Relaxed structures from a DFT study of CH3C(CH)OH adsorbed on Ru(10-11)

They can include metastable forms and reference structures, such as a clean host or a free molecule. Learned potentials proposed many of the starting structures, and made any amorphous part.

A slab (C3H5ORu56), relaxed in rev-vdW-DF2 with the first 28 atoms held:
65
Lattice="9.7555 0 0 -4.8777 9.4871 0 0 0 25" pbc="T T F"
Ru 3.493 0 6
Ru 8.371 1.355 6
Ru 3.493 2.711 6
Ru -1.385 4.066 6
Ru 3.493 5.421 6
Ru -1.385 6.777 6
Ru 3.493 8.132 6
Ru 0.866 0 6.343
Ru 5.743 1.355 6.343
Ru 0.866 2.711 6.343
Ru 5.744 4.066 6.343
Ru 0.866 5.421 6.343
Ru 5.744 6.777 6.343
Ru 0.866 8.132 6.343
Ru 7.241 0 8.058
Ru 2.363 1.355 8.058
Ru 7.241 2.711 8.058
Ru 2.363 4.066 8.058
Ru -2.515 5.421 8.058
Ru 2.363 6.777 8.058
Ru -2.515 8.132 8.058
Ru 4.614 0 8.401
Ru -0.264 1.355 8.401
Ru 4.614 2.711 8.401
Ru -0.264 4.066 8.401
Ru 4.614 5.421 8.401
Ru -0.264 6.777 8.401
Ru 4.614 8.132 8.401
Ru 6.103 4.075 10.149
Ru 1.223 8.14 10.14
Ru 1.235 0.006 10.164
Ru 6.108 1.357 10.151
Ru 1.222 2.717 10.154
Ru 1.224 5.434 10.153
Ru 6.112 6.789 10.175
Ru 3.482 1.369 10.47
Ru 8.351 2.721 10.487
Ru 3.472 4.065 10.477
Ru -1.402 5.422 10.476
Ru 3.491 6.792 10.486
Ru -1.407 8.144 10.482
Ru 3.505 9.477 10.496
Ru 5.026 0.021 12.127
Ru 0.138 1.379 12.143
Ru 5.007 2.705 12.143
Ru 0.124 4.083 12.145
Ru 4.987 5.398 12.126
Ru 0.142 6.772 12.134
Ru 4.992 8.139 12.186
Ru 7.227 1.361 12.427
Ru 2.345 2.732 12.427
Ru 7.21 4.059 12.424
Ru 2.347 5.429 12.43
Ru 2.323 8.139 12.41
Ru 2.373 0.084 12.504
Ru -2.496 6.741 12.522
C -2.198 8.247 14.032
O 5.193 7.87 14.36
H 4.563 7.132 14.53
C -3.207 7.358 14.488
H -1.244 8.248 14.577
H 6.015 5.569 15.58
H -2.044 6.067 15.742
C -3.073 6.441 15.671
H -3.322 6.979 16.602

A slab (C3H5ORu56), relaxed in rev-vdW-DF2 with the first 28 atoms held:
65
Lattice="9.7555 0 0 -4.8777 9.4871 0 0 0 25" pbc="T T F"
Ru 3.493 0 6
Ru 8.371 1.355 6
Ru 3.493 2.711 6
Ru -1.385 4.066 6
Ru 3.493 5.421 6
Ru -1.385 6.777 6
Ru 3.493 8.132 6
Ru 0.866 0 6.343
Ru 5.743 1.355 6.343
Ru 0.866 2.711 6.343
Ru 5.744 4.066 6.343
Ru 0.866 5.421 6.343
Ru 5.744 6.777 6.343
Ru 0.866 8.132 6.343
Ru 7.241 0 8.058
Ru 2.363 1.355 8.058
Ru 7.241 2.711 8.058
Ru 2.363 4.066 8.058
Ru -2.515 5.421 8.058
Ru 2.363 6.777 8.058
Ru -2.515 8.132 8.058
Ru 4.614 0 8.401
Ru -0.264 1.355 8.401
Ru 4.614 2.711 8.401
Ru -0.264 4.066 8.401
Ru 4.614 5.421 8.401
Ru -0.264 6.777 8.401
Ru 4.614 8.132 8.401
Ru 1.213 0.012 10.143
Ru 1.23 2.715 10.143
Ru 6.096 6.785 10.149
Ru 6.109 1.352 10.164
Ru 6.103 4.086 10.155
Ru 1.213 5.427 10.155
Ru 1.221 8.141 10.16
Ru 3.503 1.354 10.501
Ru -1.403 2.736 10.46
Ru 3.479 4.07 10.473
Ru -1.407 5.43 10.5
Ru 3.466 6.789 10.485
Ru -1.389 8.15 10.506
Ru 3.472 9.477 10.471
Ru 0.109 1.366 12.137
Ru 0.134 4.061 12.141
Ru 4.985 5.462 12.137
Ru 5.014 8.146 12.144
Ru 5.019 2.742 12.153
Ru 0.137 6.76 12.15
Ru 0.119 9.458 12.21
Ru 2.313 0.02 12.413
Ru 2.336 2.717 12.417
Ru 2.342 5.402 12.425
Ru -2.543 6.788 12.422
Ru 2.373 8.088 12.428
Ru 7.26 1.309 12.514
Ru 7.246 4.119 12.464
C 6.176 2.63 13.841
O 5.123 0.482 14.377
H 4.338 1.085 14.389
C 6.317 1.32 14.427
H 6.623 3.484 14.433
H 8.063 1.576 15.646
C 7.119 1.016 15.659
H 2.472 9.43 15.715
H 6.548 1.293 16.563

A slab (C3H5ORu56), relaxed in rev-vdW-DF2 with the first 28 atoms held:
65
Lattice="9.7555 0 0 -4.8777 9.4871 0 0 0 25" pbc="T T F"
Ru 3.493 0 6
Ru 8.371 1.355 6
Ru 3.493 2.711 6
Ru -1.385 4.066 6
Ru 3.493 5.421 6
Ru -1.385 6.777 6
Ru 3.493 8.132 6
Ru 0.866 0 6.343
Ru 5.743 1.355 6.343
Ru 0.866 2.711 6.343
Ru 5.744 4.066 6.343
Ru 0.866 5.421 6.343
Ru 5.744 6.777 6.343
Ru 0.866 8.132 6.343
Ru 7.241 0 8.058
Ru 2.363 1.355 8.058
Ru 7.241 2.711 8.058
Ru 2.363 4.066 8.058
Ru -2.515 5.421 8.058
Ru 2.363 6.777 8.058
Ru -2.515 8.132 8.058
Ru 4.614 0 8.401
Ru -0.264 1.355 8.401
Ru 4.614 2.711 8.401
Ru -0.264 4.066 8.401
Ru 4.614 5.421 8.401
Ru -0.264 6.777 8.401
Ru 4.614 8.132 8.401
Ru 1.229 2.72 10.145
Ru 6.1 4.077 10.137
Ru 1.235 5.428 10.148
Ru 1.222 0.006 10.152
Ru 6.094 1.37 10.163
Ru 6.108 6.789 10.153
Ru 1.215 8.138 10.151
Ru 8.349 0.009 10.486
Ru 3.485 1.363 10.498
Ru -1.395 2.713 10.475
Ru 3.505 4.073 10.499
Ru -1.408 5.423 10.491
Ru 3.484 6.782 10.477
Ru -1.399 8.132 10.503
Ru 0.125 1.367 12.145
Ru 0.149 4.074 12.148
Ru 0.144 6.778 12.143
Ru 5.01 8.149 12.148
Ru 5.001 2.696 12.175
Ru 5.003 5.415 12.171
Ru 0.136 9.483 12.155
Ru 2.335 0.024 12.425
Ru 7.24 1.318 12.424
Ru 2.328 2.713 12.422
Ru 2.336 5.432 12.422
Ru 2.348 8.13 12.424
Ru 7.285 4.018 12.498
Ru -2.494 6.821 12.455
C 5.67 4.442 13.849
H 5.072 3.64 14.345
C 6.905 4.765 14.5
O -2.567 6.183 14.585
H -1.635 6.282 14.875
H 7.206 2.955 15.61
C 7.457 4.021 15.683
H -1.2 4.1 15.726
H 7.038 4.426 16.622

A slab (C3H5ORu56), relaxed in rev-vdW-DF2 with the first 28 atoms held:
65
Lattice="9.7555 0 0 -4.8777 9.4871 0 0 0 25" pbc="T T F"
Ru 3.493 0 6
Ru 8.371 1.355 6
Ru 3.493 2.711 6
Ru -1.385 4.066 6
Ru 3.493 5.421 6
Ru -1.385 6.777 6
Ru 3.493 8.132 6
Ru 0.866 0 6.343
Ru 5.743 1.355 6.343
Ru 0.866 2.711 6.343
Ru 5.744 4.066 6.343
Ru 0.866 5.421 6.343
Ru 5.744 6.777 6.343
Ru 0.866 8.132 6.343
Ru 7.241 0 8.058
Ru 2.363 1.355 8.058
Ru 7.241 2.711 8.058
Ru 2.363 4.066 8.058
Ru -2.515 5.421 8.058
Ru 2.363 6.777 8.058
Ru -2.515 8.132 8.058
Ru 4.614 0 8.401
Ru -0.264 1.355 8.401
Ru 4.614 2.711 8.401
Ru -0.264 4.066 8.401
Ru 4.614 5.421 8.401
Ru -0.264 6.777 8.401
Ru 4.614 8.132 8.401
Ru 6.088 1.357 10.149
Ru 1.221 2.722 10.149
Ru 1.223 5.431 10.143
Ru 6.116 6.776 10.149
Ru 1.228 8.138 10.146
Ru 1.223 0.015 10.169
Ru 6.096 4.077 10.161
Ru 3.468 1.365 10.503
Ru 8.34 2.711 10.482
Ru 3.484 4.083 10.501
Ru -1.395 5.403 10.461
Ru 3.485 6.776 10.499
Ru -1.42 8.143 10.48
Ru 3.489 9.477 10.484
Ru 0.115 1.399 12.132
Ru 5.009 2.711 12.149
Ru 0.12 4.087 12.145
Ru 0.114 6.775 12.134
Ru 0.117 9.485 12.143
Ru 4.997 5.392 12.196
Ru 4.985 8.186 12.208
Ru 7.203 1.349 12.421
Ru 2.323 2.739 12.427
Ru 7.247 4.021 12.427
Ru 2.316 5.431 12.425
Ru 2.31 8.145 12.42
Ru 2.382 0.044 12.479
Ru -2.47 6.753 12.454
C 5.762 6.917 13.795
H 5.212 6.053 14.27
C 5.407 8.208 14.318
O -3.212 9.089 14.548
H 1.305 0.478 14.812
H 3.495 7.731 15.168
H 3.94 9.444 15.32
C 4.336 8.416 15.353
H 4.736 8.22 16.364

A slab (C3H5ORu56), relaxed in rev-vdW-DF2 with the first 28 atoms held:
65
Lattice="9.7555 0 0 -4.8777 9.4871 0 0 0 25" pbc="T T F"
Ru 3.493 0 6
Ru 8.371 1.355 6
Ru 3.493 2.711 6
Ru -1.385 4.066 6
Ru 3.493 5.421 6
Ru -1.385 6.777 6
Ru 3.493 8.132 6
Ru 0.866 0 6.343
Ru 5.743 1.355 6.343
Ru 0.866 2.711 6.343
Ru 5.744 4.066 6.343
Ru 0.866 5.421 6.343
Ru 5.744 6.777 6.343
Ru 0.866 8.132 6.343
Ru 7.241 0 8.058
Ru 2.363 1.355 8.058
Ru 7.241 2.711 8.058
Ru 2.363 4.066 8.058
Ru -2.515 5.421 8.058
Ru 2.363 6.777 8.058
Ru -2.515 8.132 8.058
Ru 4.614 0 8.401
Ru -0.264 1.355 8.401
Ru 4.614 2.711 8.401
Ru -0.264 4.066 8.401
Ru 4.614 5.421 8.401
Ru -0.264 6.777 8.401
Ru 4.614 8.132 8.401
Ru 6.108 4.077 10.142
Ru 6.103 6.787 10.14
Ru 1.216 0.004 10.155
Ru 6.093 1.365 10.157
Ru 1.224 2.729 10.165
Ru 1.231 5.428 10.159
Ru 1.217 8.132 10.162
Ru 8.343 0.007 10.485
Ru 3.469 1.36 10.489
Ru 8.35 2.712 10.482
Ru 3.483 4.065 10.48
Ru -1.404 5.425 10.466
Ru 3.478 6.787 10.478
Ru -1.406 8.131 10.494
Ru 5.011 0.018 12.149
Ru 0.13 1.353 12.144
Ru 5.018 2.731 12.148
Ru 5.007 5.424 12.126
Ru 5.001 8.138 12.144
Ru 0.147 4.054 12.156
Ru 0.14 6.783 12.162
Ru 2.335 0.015 12.428
Ru 7.217 1.359 12.431
Ru 2.358 2.709 12.441
Ru 2.39 5.424 12.432
Ru 2.357 8.143 12.434
Ru 7.25 4.018 12.479
Ru -2.513 6.847 12.486
C -1.445 5.407 13.621
H -0.255 5.454 13.679
H 6.161 5.043 14.697
C -1.973 6.045 14.781
H -0.287 7.316 15.187
O 6.618 5.655 15.335
C -1.194 6.948 15.682
H -1.811 7.804 15.989
H -0.918 6.392 16.595
